Relaxed point defects in NaAlTe2 (I4/mcm)

Each is one defect in a periodic cell, named by the atoms that it adds and removes. Nearby atoms may have rearranged, and its site needn't be the most stable one. Unless it was free, the lattice is the bulk crystal's, which may come from another functional.

One Te vacancy (Al12Na12Te23, charge +2), loosely relaxed in r2SCAN:
47
Lattice="8.2862 -8.2862 0 8.2862 8.2862 0 4.1431 4.1431 10.2875" pbc="T T T"
Te 13.763 -1.524 0.014
Te 10.907 1.328 0.002
Te 9.753 5.616 0.012
Al 12.427 0 1.677
Al 4.212 0.063 1.693
Al 8.32 4.175 1.709
Na 12.22 4.254 1.691
Na 8.387 8.073 1.696
Na 8.21 0.254 1.756
Na 4.403 4.057 1.761
Al 7.568 -4.867 2.29
Te 11.046 -1.393 3.415
Te 13.901 1.484 3.371
Te 9.761 2.781 3.417
Te 6.924 5.615 3.418
Te 11.055 6.906 3.384
Te 9.737 -5.557 3.474
Te 6.88 -2.691 3.463
Te 5.618 1.472 3.466
Al 4.178 0.03 5.142
Al 12.467 0.032 5.111
Al 8.343 4.199 5.135
Na 12.508 4.381 5.101
Na 8.526 8.362 5.108
Al 8.324 -4.102 5.179
Na 8.369 0.23 5.158
Na 4.381 4.227 5.169
Te 13.852 -1.455 6.821
Te 10.963 1.419 6.804
Te 15.153 2.725 6.839
Te 6.913 2.767 6.841
Te 9.759 5.614 6.872
Te 13.9 6.914 6.858
Te 11.056 9.751 6.854
Te 9.742 -2.699 7.003
Al 11.665 -0.758 7.967
Na 12.344 4.362 8.509
Na 8.515 8.196 8.523
Na 8.042 0.109 8.573
Na 4.25 3.902 8.573
Al 16.525 4.087 8.635
Al 8.332 4.184 8.59
Al 12.475 8.331 8.56
Te 10.873 -1.563 10.27
Te 9.787 2.754 10.285
Te 6.911 5.645 10.286
Te 11.049 6.896 10.256

One Te vacancy (Al12Na12Te23, charge -2), relaxed in r2SCAN:
47
Lattice="8.2862 -8.2862 0 8.2862 8.2862 0 4.1431 4.1431 10.2875" pbc="T T T"
Te 5.623 -1.367 0.001
Te 9.74 5.616 0.034
Al 8.697 -3.713 1.536
Al 12.303 -0.126 1.725
Al 4.192 0.057 1.725
Na 16.522 0.41 1.715
Na 12.809 4.058 1.72
Al 8.306 4.158 1.689
Na 12.3 -4.187 1.783
Na 8.236 -0.143 1.796
Te 10.872 -1.547 3.42
Te 13.759 1.315 3.404
Te 9.709 2.729 3.406
Te 6.867 5.548 3.404
Te 11.012 6.89 3.365
Te 9.712 -5.631 3.513
Te 6.761 -2.737 3.509
Te 5.595 1.452 3.484
Na 16.488 -0.016 5.085
Na 12.391 4.025 5.094
Al 8.288 4.139 5.125
Al 16.514 4.093 5.094
Na 12.311 -4.183 5.19
Na 8.244 -0.108 5.196
Al 12.338 -0.098 5.162
Al 12.411 8.27 5.153
Te 13.816 -1.495 6.776
Te 10.961 1.391 6.786
Te 15.047 2.613 6.78
Te 9.74 5.585 6.834
Te 9.617 -2.807 6.933
Te 6.885 2.722 6.856
Te 13.834 6.872 6.883
Te 11.02 9.695 6.885
Na 16.444 -0.048 8.485
Na 12.394 4.022 8.498
Al 8.323 4.165 8.544
Na 12.343 -3.773 8.565
Na 8.666 -0.082 8.566
Al 16.439 3.999 8.55
Al 12.47 8.323 8.605
Al 12.844 0.385 8.778
Te 11.126 -1.309 10.275
Te 17.8 2.556 10.285
Te 15 5.377 10.276
Te 6.932 5.629 10.264
Te 11.025 6.862 10.266

One Te vacancy (Al12Na12Te23, charge +1, atomic moments summing to 0.4 μB), loosely relaxed in r2SCAN:
47
Lattice="8.2862 -8.2862 0 8.2862 8.2862 0 4.1431 4.1431 10.2875" pbc="T T T"
Te 6.777 -5.644 0.006
Te 13.775 -1.496 0.022
Te 10.936 1.336 0.014
Te 9.762 5.623 0.018
Al 12.455 0.025 1.724
Al 4.219 0.067 1.692
Al 8.323 4.177 1.704
Na 12.305 4.239 1.696
Na 8.378 8.158 1.701
Na 8.229 0.218 1.775
Na 4.37 4.071 1.777
Al 7.548 -4.861 2.346
Te 10.989 -1.442 3.342
Te 9.762 2.786 3.41
Te 6.922 5.611 3.408
Te 11.058 6.912 3.384
Te 9.788 -5.549 3.475
Te 6.883 -2.615 3.476
Te 5.623 1.469 3.472
Te 13.911 1.47 3.473
Al 12.408 -0.038 5.088
Na 8.387 0.168 5.149
Al 8.336 4.192 5.127
Na 12.553 4.345 5.084
Na 8.479 8.41 5.09
Al 8.309 -4.112 5.156
Al 4.179 0.029 5.15
Na 4.313 4.244 5.157
Te 13.838 -1.493 6.804
Te 10.933 1.386 6.785
Te 6.907 2.763 6.835
Te 9.74 -2.698 6.94
Te 15.148 2.718 6.867
Te 9.756 5.613 6.859
Te 13.891 6.914 6.878
Te 11.06 9.744 6.87
Al 11.63 -0.81 7.937
Na 12.346 4.332 8.502
Na 8.489 8.199 8.507
Na 8.111 0.086 8.567
Na 4.229 3.972 8.57
Al 16.553 4.114 8.62
Al 8.329 4.186 8.581
Al 12.474 8.33 8.581
Te 9.786 2.756 10.275
Te 6.916 5.651 10.283
Te 11.041 6.886 10.266

One Te vacancy (Al12Na12Te23, charge -1, atomic moments summing to 0.4 μB), relaxed in r2SCAN:
47
Lattice="8.2862 -8.2862 0 8.2862 8.2862 0 4.1431 4.1431 10.2875" pbc="T T T"
Te 13.666 -1.567 0.002
Te 9.742 5.606 0.026
Al 8.499 -3.925 1.42
Al 12.347 -0.085 1.747
Al 4.188 0.047 1.722
Na 16.542 0.251 1.715
Na 12.675 4.099 1.718
Al 8.309 4.165 1.704
Na 8.227 0.033 1.786
Na 4.187 4.075 1.784
Te 9.698 -5.561 3.38
Te 6.856 -2.736 3.375
Te 13.789 1.36 3.444
Te 9.709 2.73 3.427
Te 6.871 5.561 3.424
Te 11.011 6.876 3.362
Te 10.945 -1.487 3.475
Te 5.593 1.447 3.481
Al 8.257 -4.168 5.069
Na 16.501 -0.036 5.108
Al 8.284 4.141 5.141
Na 12.387 4.068 5.113
Al 12.41 8.266 5.135
Na 12.345 -4.183 5.173
Na 8.242 -0.078 5.175
Al 12.384 -0.048 5.215
Te 15.078 2.642 6.766
Te 9.734 5.584 6.845
Te 9.639 -2.786 6.903
Te 13.833 -1.437 6.903
Te 11.002 1.408 6.903
Te 6.873 2.721 6.86
Te 13.844 6.87 6.855
Te 11.014 9.705 6.85
Al 16.464 4.028 8.542
Na 12.368 4.155 8.495
Na 8.326 8.203 8.497
Na 12.392 -3.926 8.556
Na 8.516 -0.028 8.557
Al 8.313 4.162 8.554
Al 12.47 8.329 8.577
Al 12.65 0.213 8.863
Te 10.957 -1.474 10.263
Te 9.765 2.779 10.286
Te 15.007 5.373 10.286
Te 6.929 5.624 10.275
Te 11.031 6.875 10.26

One Na vacancy (Al12Na11Te24, charge -1), relaxed in r2SCAN:
47
Lattice="8.2862 -8.2862 0 8.2862 8.2862 0 4.1431 4.1431 10.2875" pbc="T T T"
Te 9.764 5.515 0.045
Al 8.288 -4.135 1.7
Na 12.426 -4.134 1.692
Al 4.173 0.02 1.714
Na 8.296 -0.01 1.708
Al 12.423 0.002 1.704
Al 8.27 4.113 1.707
Na 12.444 4.147 1.702
Te 9.756 -5.487 3.421
Te 6.888 -2.708 3.42
Te 10.987 -1.412 3.409
Te 13.799 1.476 3.424
Te 9.689 2.704 3.428
Te 6.831 5.494 3.425
Te 11.061 6.809 3.378
Te 5.59 1.414 3.469
Na 8.296 8.297 4.113
Al 8.323 -4.1 5.144
Na 8.274 -0.005 5.132
Al 12.414 0.017 5.133
Na 12.438 4.149 5.125
Al 12.43 8.244 5.138
Al 8.277 4.121 5.15
Na 4.144 4.133 5.474
Te 10.995 1.438 6.848
Te 15.135 2.729 6.778
Te 9.733 5.555 6.842
Te 9.704 -2.697 6.913
Te 13.823 -1.397 6.852
Te 6.879 2.692 6.869
Te 13.865 6.848 6.858
Te 11.037 9.677 6.853
Na 8.29 8.285 8.216
Al 16.535 4.112 8.55
Na 8.284 -0.01 8.569
Al 12.414 0.021 8.564
Al 8.312 4.151 8.559
Na 12.435 4.155 8.568
Al 12.47 8.289 8.574
Na 4.144 4.142 9.584
Te 11.018 6.838 10.241
Te 10.958 -1.37 10.268
Te 13.845 1.446 10.285
Te 9.73 2.743 10.284
Te 17.925 2.68 10.272
Te 15.139 5.549 10.272
Te 6.94 5.605 10.276

One Al vacancy (Al11Na12Te24, charge -3), relaxed in r2SCAN:
47
Lattice="8.2862 -8.2862 0 8.2862 8.2862 0 4.1431 4.1431 10.2875" pbc="T T T"
Te 5.55 -1.418 0.007
Te 2.727 1.408 0.004
Te 6.86 2.691 0.058
Te 9.729 5.57 0.126
Na 11.751 -4.148 1.695
Na 8.285 -0.637 1.686
Al 12.451 0.022 1.692
Na 16.553 0.675 1.67
Na 13.09 4.12 1.664
Al 4.144 0.001 1.752
Al 8.277 4.121 1.775
Te 11.019 -1.411 3.388
Te 6.761 -2.632 3.536
Te 5.558 1.42 3.493
Te 13.859 1.429 3.454
Te 9.702 2.712 3.487
Te 6.859 5.554 3.476
Te 10.997 6.857 3.453
Te 9.802 -5.671 3.559
Al 8.279 -4.144 4.935
Na 8.099 -0.126 5.085
Na 4.037 3.976 5.088
Na 12.525 4.31 5.071
Na 8.439 8.376 5.08
Al 12.425 -0.008 5.163
Al 8.293 4.151 5.171
Al 12.414 8.273 5.199
Te 9.677 -2.745 6.736
Te 15.167 2.735 6.722
Te 13.846 -1.409 6.866
Te 11.023 1.419 6.86
Te 6.856 2.705 6.86
Te 9.716 5.576 6.907
Te 13.827 6.887 6.967
Te 11.04 9.682 6.977
Na 12.213 -3.989 8.544
Na 8.443 -0.213 8.539
Al 16.571 4.137 8.493
Na 16.435 0.227 8.564
Na 12.653 4.004 8.552
Al 8.278 4.132 8.577
Al 12.443 0.018 8.674
Al 12.448 8.292 8.714
Te 10.928 -1.497 10.074
Te 13.936 1.515 10.13
Te 17.999 2.75 10.266
Te 15.183 5.567 10.26

One Al vacancy (Al11Na12Te24, charge -2, atomic moments summing to 0.6 μB), loosely relaxed in r2SCAN:
47
Lattice="8.2862 -8.2862 0 8.2862 8.2862 0 4.1431 4.1431 10.2875" pbc="T T T"
Te 5.558 -1.416 0.001
Te 13.85 -1.407 0.01
Te 2.73 1.424 0.002
Te 11.039 1.426 0.001
Te 6.862 2.697 0.041
Te 9.747 5.576 0.107
Na 11.849 -4.168 1.722
Na 8.251 -0.48 1.716
Al 4.147 0.005 1.746
Al 12.449 0.02 1.717
Na 16.58 0.593 1.696
Na 13.002 4.149 1.68
Al 8.288 4.131 1.755
Te 10.993 -1.436 3.369
Te 13.87 1.444 3.446
Te 11.006 6.854 3.439
Te 6.795 -2.653 3.543
Te 5.561 1.432 3.477
Te 9.702 2.715 3.467
Te 6.867 5.556 3.456
Te 9.773 -5.676 3.591
Al 8.281 -4.147 4.983
Na 8.123 -0.092 5.102
Al 12.417 -0.018 5.103
Na 4.057 3.984 5.105
Na 12.484 4.273 5.077
Na 8.404 8.319 5.093
Al 8.293 4.15 5.157
Al 12.417 8.28 5.187
Te 9.682 -2.754 6.821
Te 13.861 -1.422 6.793
Te 10.991 1.416 6.781
Te 6.854 2.711 6.853
Te 15.151 2.718 6.853
Te 9.721 5.573 6.901
Te 13.839 6.886 6.944
Te 11.046 9.685 6.971
Al 12.424 0.005 8.501
Na 12.319 -4.079 8.564
Na 8.365 -0.12 8.56
Na 16.552 0.105 8.577
Al 8.277 4.134 8.575
Na 12.521 4.126 8.563
Al 16.58 4.141 8.553
Al 12.463 8.293 8.691
Te 11.004 -1.441 10.077
Te 13.838 1.466 10.111

One interstitial Te atom (Al12Na12Te25, charge -2), loosely relaxed in r2SCAN:
49
Lattice="8.2862 -8.2862 0 8.2862 8.2862 0 4.1431 4.1431 10.2875" pbc="T T T"
Te 5.651 -1.412 0.015
Te 9.817 5.564 0.003
Na 8.049 0.596 1.548
Al 12.653 0.038 1.626
Al 8.231 -3.949 1.749
Al 4.146 -0.025 1.708
Na 16.647 0.26 1.69
Na 4.035 3.93 1.652
Na 12.122 3.963 1.654
Al 8.304 4.198 1.676
Te 11.475 -1.623 3.323
Te 9.669 -5.518 3.413
Te 6.081 -3.257 3.446
Te 8.642 -1.649 3.392
Te 9.685 2.72 3.423
Te 6.938 5.6 3.406
Te 10.856 6.951 3.369
Te 13.91 1.441 3.484
Te 5.5 1.468 3.454
Al 8.185 -3.992 5.047
Na 12.253 -4.316 5.149
Na 16.649 0.207 5.07
Al 12.38 8.237 5.122
Al 12.566 -0.048 5.183
Na 12.13 3.926 5.24
Al 8.3 4.207 5.154
Na 8.057 0.502 5.332
Te 11.022 1.3 6.85
Te 15.198 2.644 6.814
Te 13.871 6.847 6.806
Te 9.751 -2.756 6.919
Te 13.953 -1.512 6.851
Te 6.82 2.816 6.865
Te 9.813 5.541 6.879
Te 11.034 9.711 6.856
Na 16.562 0.058 8.492
Al 16.65 4.035 8.536
Al 12.529 8.316 8.526
Na 12.347 -4.01 8.561
Na 8.501 -0.275 8.602
Al 12.542 -0.099 8.581
Na 12.726 3.764 8.574
Al 8.372 4.131 8.584
Te 11.021 -1.445 10.242
Te 14.078 1.304 10.164
Te 18.191 2.731 10.241
Te 10.968 6.98 10.206
Te 6.91 5.545 10.261
Te 15.169 5.456 10.28

One interstitial Te atom (Al12Na12Te25, charge -1, atomic moments summing to 0.4 μB), loosely relaxed in r2SCAN:
49
Lattice="8.2862 -8.2862 0 8.2862 8.2862 0 4.1431 4.1431 10.2875" pbc="T T T"
Te 5.632 -1.406 0.016
Na 8.036 0.591 1.543
Al 12.641 0.039 1.626
Al 4.147 -0.015 1.706
Na 16.648 0.219 1.692
Na 4.057 3.926 1.656
Na 12.112 3.987 1.657
Al 8.295 4.207 1.674
Al 8.239 -3.977 1.753
Te 11.502 -1.62 3.344
Te 9.659 -5.524 3.412
Te 6.133 -3.255 3.447
Te 8.665 -1.653 3.377
Te 5.502 1.472 3.449
Te 9.671 2.733 3.42
Te 6.948 5.615 3.408
Te 10.889 6.935 3.37
Te 13.904 1.431 3.475
Al 8.198 -4.016 5.06
Na 16.653 0.156 5.083
Al 12.395 8.24 5.119
Al 12.58 -0.039 5.189
Na 3.997 3.968 5.151
Na 12.118 3.959 5.234
Al 8.303 4.221 5.155
Na 8.056 0.508 5.317
Te 11.024 1.297 6.832
Te 15.2 2.641 6.821
Te 13.883 6.867 6.813
Te 11.041 9.708 6.839
Te 9.738 -2.767 6.911
Te 13.95 -1.504 6.857
Te 6.833 2.822 6.86
Te 9.804 5.557 6.883
Na 16.563 0.046 8.505
Al 16.64 4.037 8.539
Al 12.52 8.322 8.523
Na 12.363 -4.034 8.565
Na 8.489 -0.272 8.599
Al 12.525 -0.098 8.568
Na 12.686 3.774 8.576
Al 8.366 4.14 8.584
Te 11.035 -1.444 10.246
Te 14.018 1.311 10.181
Te 18.162 2.731 10.243
Te 10.972 6.985 10.204
Te 6.908 5.549 10.263
Te 15.17 5.451 10.28
Te 13.946 9.71 10.284

One interstitial Na atom (Al12Na13Te24, charge +1), loosely relaxed in r2SCAN:
49
Lattice="8.2862 -8.2862 0 8.2862 8.2862 0 4.1431 4.1431 10.2875" pbc="T T T"
Te 13.85 -1.387 0.009
Te 2.755 1.342 0.026
Te 9.859 5.585 0.016
Te 5.757 -1.298 0.072
Te 10.795 1.165 0.128
Na 7.587 1.071 1.541
Al 8.231 -4.38 1.692
Na 4.118 4.047 1.711
Al 8.292 4.275 1.676
Na 8.338 8.242 1.717
Al 12.456 -0.086 1.799
Al 4.177 -0.001 1.766
Na 12.363 4.023 1.771
Na 9.009 -1.215 1.912
Te 6.894 -2.812 3.4
Te 9.634 2.696 3.378
Te 11.083 6.778 3.425
Te 9.668 -5.684 3.455
Te 13.809 1.449 3.485
Te 5.487 1.499 3.549
Te 6.971 5.649 3.463
Te 11.275 -1.68 3.573
Na 8.375 8.246 5.121
Na 8.215 0.019 5.223
Al 12.509 -0.036 5.22
Na 4.343 4.099 5.208
Al 16.579 4.081 5.162
Al 8.348 4.176 5.164
Na 12.424 4.162 5.187
Al 12.413 8.235 5.191
Te 15.121 2.637 6.829
Te 11.059 9.799 6.814
Te 9.593 -2.728 6.932
Te 13.865 -1.529 6.9
Te 10.985 1.344 6.864
Te 6.953 2.718 6.871
Te 9.787 5.587 6.891
Te 13.87 6.866 6.899
Al 12.333 -0.176 8.54
Na 16.513 0.003 8.509
Al 12.523 8.437 8.517
Na 12.339 -4.149 8.59
Na 8.276 0.002 8.554
Na 12.559 3.818 8.554
Al 8.382 4.148 8.599
Al 16.471 4.076 8.611
Te 10.84 7.252 10.133
Te 13.942 1.046 10.225
Te 10.844 -1.517 10.25

One interstitial Al atom (Al13Na12Te24, charge +3), loosely relaxed in r2SCAN:
49
Lattice="8.2862 -8.2862 0 8.2862 8.2862 0 4.1431 4.1431 10.2875" pbc="T T T"
Te 13.778 -1.522 0.035
Te 2.764 1.409 0.038
Te 9.698 5.597 0.001
Te 5.595 -1.477 0.057
Te 9.677 -2.787 0.167
Al 7.964 -4.544 1.587
Al 12.525 0.115 1.629
Na 4.532 3.84 1.604
Al 4.181 -0.022 1.73
Na 8.242 0.387 1.674
Al 8.27 4.165 1.704
Na 12.117 4.223 1.662
Na 8.211 7.96 1.681
Al 9.652 -2.906 2.804
Te 9.816 -5.468 3.41
Te 7.048 -2.752 3.415
Te 13.977 1.45 3.435
Te 9.736 2.82 3.439
Te 10.99 6.867 3.413
Te 10.989 -0.953 3.546
Te 5.636 1.378 3.465
Te 6.809 5.539 3.453
Al 12.454 8.248 5.145
Na 8.304 0.343 5.205
Na 4.446 3.982 5.228
Al 8.303 4.186 5.18
Na 12.216 4.227 5.205
Na 8.417 8.036 5.219
Al 16.571 4.043 5.295
Al 12.727 0.186 5.38
Te 13.906 6.836 6.822
Te 11.034 9.691 6.83
Te 9.774 -2.783 6.867
Te 15.141 2.612 6.878
Te 6.916 2.7 6.873
Te 9.752 5.554 6.93
Te 13.954 -1.453 6.963
Te 11.119 1.469 6.985
Al 12.487 8.282 8.525
Al 12.406 -0.127 8.604
Na 8.148 -0.005 8.566
Na 4.212 3.946 8.578
Al 8.328 4.106 8.63
Al 16.584 4.076 8.569
Na 12.423 4.196 8.574
Na 8.42 8.183 8.56
Te 10.87 -1.668 10.072
Te 15.162 5.563 10.228
Te 11.069 6.835 10.222

One interstitial Al atom (Al13Na12Te24, charge +2, atomic moments summing to 0.4 μB), loosely relaxed in r2SCAN:
49
Lattice="8.2862 -8.2862 0 8.2862 8.2862 0 4.1431 4.1431 10.2875" pbc="T T T"
Te 13.794 -1.504 0.018
Te 2.747 1.395 0.04
Te 9.719 5.574 0.014
Te 9.66 -2.848 0.149
Te 5.59 -1.455 0.052
Al 7.903 -4.595 1.604
Na 4.482 3.878 1.647
Al 4.175 -0.02 1.74
Al 12.525 0.078 1.68
Na 8.24 0.295 1.688
Al 8.291 4.135 1.709
Na 12.199 4.186 1.693
Na 8.267 8.015 1.695
Al 9.647 -2.913 2.802
Te 9.727 -5.582 3.41
Te 6.968 -2.762 3.406
Te 14.03 1.529 3.352
Te 9.738 2.764 3.441
Te 6.855 5.544 3.432
Te 11.019 6.841 3.435
Te 5.618 1.394 3.477
Te 11.205 -1.066 3.683
Na 8.366 0.265 5.202
Al 16.551 4.044 5.231
Na 4.401 4.106 5.224
Al 8.317 4.173 5.167
Na 12.271 4.233 5.212
Na 8.389 8.073 5.199
Al 12.455 8.257 5.164
Al 12.788 0.335 5.371
Te 9.738 -2.783 6.831
Te 11.032 9.694 6.848
Te 13.979 -1.399 6.919
Te 15.12 2.628 6.853
Te 6.904 2.71 6.861
Te 9.741 5.568 6.919
Te 13.895 6.843 6.852
Te 11.094 1.557 6.953
Al 12.47 8.279 8.548
Al 12.406 -0.069 8.553
Na 8.159 -0.007 8.577
Na 4.191 3.963 8.581
Al 8.318 4.115 8.62
Na 12.423 4.141 8.603
Al 16.572 4.077 8.561
Na 8.33 8.191 8.578
Te 10.842 -1.638 9.981
Te 11.052 6.829 10.241
Te 15.146 5.512 10.263

Te in place of one Na atom (Al12Na11Te25, charge +1), relaxed in r2SCAN:
48
Lattice="8.2862 -8.2862 0 8.2862 8.2862 0 4.1431 4.1431 10.2875" pbc="T T T"
Te 6.947 -5.537 0.133
Te 9.781 -2.688 0.106
Te 5.551 -1.562 0.149
Te 2.743 1.242 0.141
Te 11.014 1.554 0.103
Te 6.765 2.662 0.054
Te 13.776 -1.299 0.18
Te 9.593 5.515 0.228
Te 16.54 -0.027 0.345
Na 4.111 4.057 1.359
Al 8.377 -4.064 1.866
Al 4.166 -0.166 1.912
Na 8.216 0.019 1.857
Al 12.385 0.196 1.899
Al 8.122 4.019 1.883
Na 12.394 4.147 1.946
Te 9.757 -5.511 3.549
Te 6.912 -2.674 3.541
Te 10.958 -1.328 3.491
Na 16.529 -0.023 3.624
Te 5.54 1.36 3.561
Te 13.788 1.583 3.628
Te 9.637 2.677 3.551
Te 6.747 5.457 3.574
Te 11.026 6.717 3.599
Na 12.305 -4.049 4.647
Na 8.292 -0.002 5.213
Al 12.389 0.045 5.257
Al 8.239 4.091 5.278
Na 12.414 4.186 5.333
Al 16.603 4.189 5.259
Al 12.411 8.228 5.279
Te 13.856 -1.417 6.903
Te 6.858 2.562 6.944
Te 10.984 9.702 6.942
Te 9.739 -2.644 6.971
Te 11.019 1.416 7.032
Te 15.138 2.814 6.966
Te 9.684 5.461 7.026
Te 13.82 6.855 7.028
Na 4.204 4.116 7.705
Na 16.569 0 7.765
Na 8.327 -0.039 8.613
Al 16.544 4.272 8.649
Al 12.536 0.009 8.656
Al 8.297 3.944 8.658
Na 12.438 4.146 8.69
Al 12.336 8.274 8.668

Te in place of one Na atom (Al12Na11Te25, charge +3), relaxed in r2SCAN:
48
Lattice="8.2862 -8.2862 0 8.2862 8.2862 0 4.1431 4.1431 10.2875" pbc="T T T"
Te 9.749 -2.693 0.075
Te 13.528 -1.522 0.124
Te 9.506 5.698 0.13
Na 12.12 -4.448 1.72
Al 8.272 -4.175 1.744
Te 15.828 -0.713 1.716
Na 8.053 -0.183 1.712
Al 4.121 0.024 1.678
Al 8.32 3.856 1.658
Na 12.494 4.26 1.724
Al 12.111 0.06 1.789
Te 13.936 1.229 3.341
Te 6.817 -2.748 3.44
Te 5.558 1.489 3.396
Te 9.866 2.718 3.425
Te 6.796 5.286 3.367
Te 10.987 6.936 3.437
Te 9.644 -5.585 3.477
Te 10.862 -1.438 3.493
Na 8.285 0.08 5.103
Na 8.535 8.436 5.144
Na 12.177 -4.259 5.199
Al 8.302 -4.09 5.179
Al 12.432 -0.108 5.16
Al 4.128 0.118 5.172
Al 8.556 4.14 5.191
Na 12.562 4.436 5.255
Te 6.908 2.783 6.715
Te 13.937 -1.438 6.826
Te 11.165 1.479 6.825
Te 9.759 -2.641 6.894
Te 15.179 2.766 6.91
Te 9.852 5.597 6.908
Te 13.931 7.067 6.887
Te 10.963 9.788 6.904
Al 12.547 0.018 8.546
Na 8.588 0.066 8.46
Al 8.31 4.146 8.525
Al 16.519 4.338 8.523
Na 8.215 8.052 8.512
Na 12.579 -3.851 8.565
Na 12.516 4.089 8.606
Al 12.349 8.33 8.561
Te 11.053 -1.413 10.224
Te 6.843 5.521 10.223
Te 11.001 6.751 10.191
Te 9.644 2.669 10.266
Te 15.122 5.71 10.273

Te in place of one Na atom (Al12Na11Te25, charge -1), relaxed in r2SCAN:
48
Lattice="8.2862 -8.2862 0 8.2862 8.2862 0 4.1431 4.1431 10.2875" pbc="T T T"
Te 6.924 2.85 0.03
Te 6.841 -5.551 0.076
Te 9.637 -2.667 0.137
Te 13.2 -1.584 0.144
Te 5.723 -1.324 0.124
Te 2.779 1.399 0.116
Te 10.854 1.449 0.1
Te 10.315 5.219 0.172
Te 7.705 6.824 0.275
Na 4.163 3.858 1.521
Al 8.265 -4.129 1.814
Al 4.186 -0.027 1.817
Na 8.208 0.176 1.805
Al 8.276 4.34 1.764
Al 12.139 0.074 1.919
Na 12.733 4.083 1.869
Na 8.281 8.261 3.018
Te 9.716 -5.51 3.533
Te 6.859 -2.717 3.537
Te 5.594 1.421 3.536
Te 13.733 1.425 3.501
Te 9.642 2.762 3.53
Te 11.092 6.781 3.5
Te 10.804 -1.377 3.635
Te 6.78 5.469 3.667
Na 4.18 4.015 5.101
Na 8.188 0.071 5.243
Na 12.298 4.137 5.232
Al 16.56 4.161 5.244
Al 12.453 8.248 5.227
Al 12.327 0.039 5.254
Al 8.279 4.117 5.312
Te 14.993 2.765 6.835
Te 13.828 -1.301 6.941
Te 11.156 9.771 6.909
Te 10.955 1.465 6.976
Te 6.898 2.718 7.049
Te 9.764 5.567 6.971
Te 13.888 6.908 6.964
Te 9.674 -2.774 7.069
Na 8.388 8.358 7.753
Na 12.681 -3.653 8.516
Na 8.536 -0.015 8.626
Al 16.302 4.194 8.602
Al 12.395 0.072 8.691
Al 8.375 4.162 8.707
Na 12.367 4.337 8.669
Al 12.586 8.479 8.73

Te in place of one Na atom (Al12Na11Te25, charge -3), loosely relaxed in r2SCAN:
48
Lattice="8.2862 -8.2862 0 8.2862 8.2862 0 4.1431 4.1431 10.2875" pbc="T T T"
Te 5.595 -1.346 0.032
Te 9.845 5.413 0.008
Al 8.322 -4.158 1.698
Na 12.46 -4.07 1.708
Te 16.472 -0.064 1.687
Na 8.315 0.018 1.706
Al 12.482 0.023 1.697
Al 4.128 0.074 1.718
Na 12.442 4.137 1.704
Al 8.269 4.157 1.716
Te 9.853 -5.409 3.448
Te 6.96 -2.673 3.415
Te 11.005 -1.405 3.401
Te 9.627 2.653 3.431
Te 11.101 6.8 3.388
Te 5.605 1.405 3.486
Te 13.666 1.596 3.48
Te 6.799 5.441 3.499
Na 16.536 0.04 4.582
Al 8.401 -4.056 5.131
Al 12.321 0.101 5.132
Na 12.351 4.143 5.097
Al 12.504 8.147 5.122
Na 8.284 -0.027 5.153
Al 8.184 4.011 5.166
Na 4.17 4.13 5.289
Te 15.133 2.691 6.654
Te 10.868 1.482 6.841
Te 9.703 5.537 6.758
Te 13.922 6.723 6.846
Te 13.745 -1.318 6.861
Te 11.116 9.597 6.85
Te 9.719 -2.748 7.008
Te 6.861 2.662 7.006
Na 8.324 8.311 8.398
Na 8.296 -0.045 8.62
Al 12.297 0.101 8.58
Al 16.447 4.004 8.557
Al 8.358 4.207 8.579
Na 12.432 4.151 8.554
Al 12.57 8.197 8.571
Na 4.179 4.146 9.084
Te 17.894 2.648 10.231
Te 7.043 5.738 10.229
Te 11.048 6.832 10.229
Te 10.94 -1.328 10.272
Te 13.812 1.486 10.263
Te 15.114 5.51 10.266

Te in place of one Na atom (Al12Na11Te25, charge -2, atomic moments summing to 0.6 μB), loosely relaxed in r2SCAN:
48
Lattice="8.2862 -8.2862 0 8.2862 8.2862 0 4.1431 4.1431 10.2875" pbc="T T T"
Te 6.788 -5.449 0.002
Te 5.593 -1.371 0.019
Te 9.796 5.441 0.062
Al 8.326 -4.133 1.722
Na 12.444 -4.078 1.698
Na 8.305 0.009 1.71
Al 12.444 -0.009 1.679
Al 4.148 0.07 1.705
Al 8.245 4.11 1.738
Na 12.445 4.159 1.715
Te 8.285 8.272 1.664
Te 6.935 -2.672 3.427
Te 10.991 -1.414 3.396
Te 13.688 1.546 3.442
Te 9.639 2.653 3.446
Te 11.122 6.788 3.389
Te 9.858 -5.39 3.472
Te 5.606 1.395 3.492
Te 6.758 5.391 3.506
Na 16.554 0.045 4.615
Al 8.381 -4.048 5.142
Na 8.291 -0.04 5.145
Al 12.353 0.05 5.122
Na 12.385 4.143 5.11
Al 12.479 8.19 5.135
Al 8.216 4.036 5.175
Na 4.161 4.115 5.291
Te 15.12 2.71 6.671
Te 13.782 -1.365 6.847
Te 9.75 5.536 6.76
Te 10.919 1.436 6.851
Te 13.903 6.797 6.868
Te 11.081 9.636 6.853
Te 9.708 -2.719 7
Te 6.862 2.689 6.985
Na 8.317 8.294 8.384
Al 16.443 4.046 8.538
Na 8.276 -0.033 8.604
Al 12.359 0.05 8.573
Al 8.38 4.204 8.567
Na 12.417 4.152 8.568
Al 12.517 8.245 8.587
Na 4.153 4.147 9.019
Te 17.82 2.606 10.197
Te 7.082 5.744 10.208
Te 11.035 6.831 10.235
Te 13.813 1.469 10.261
Te 15.111 5.526 10.269
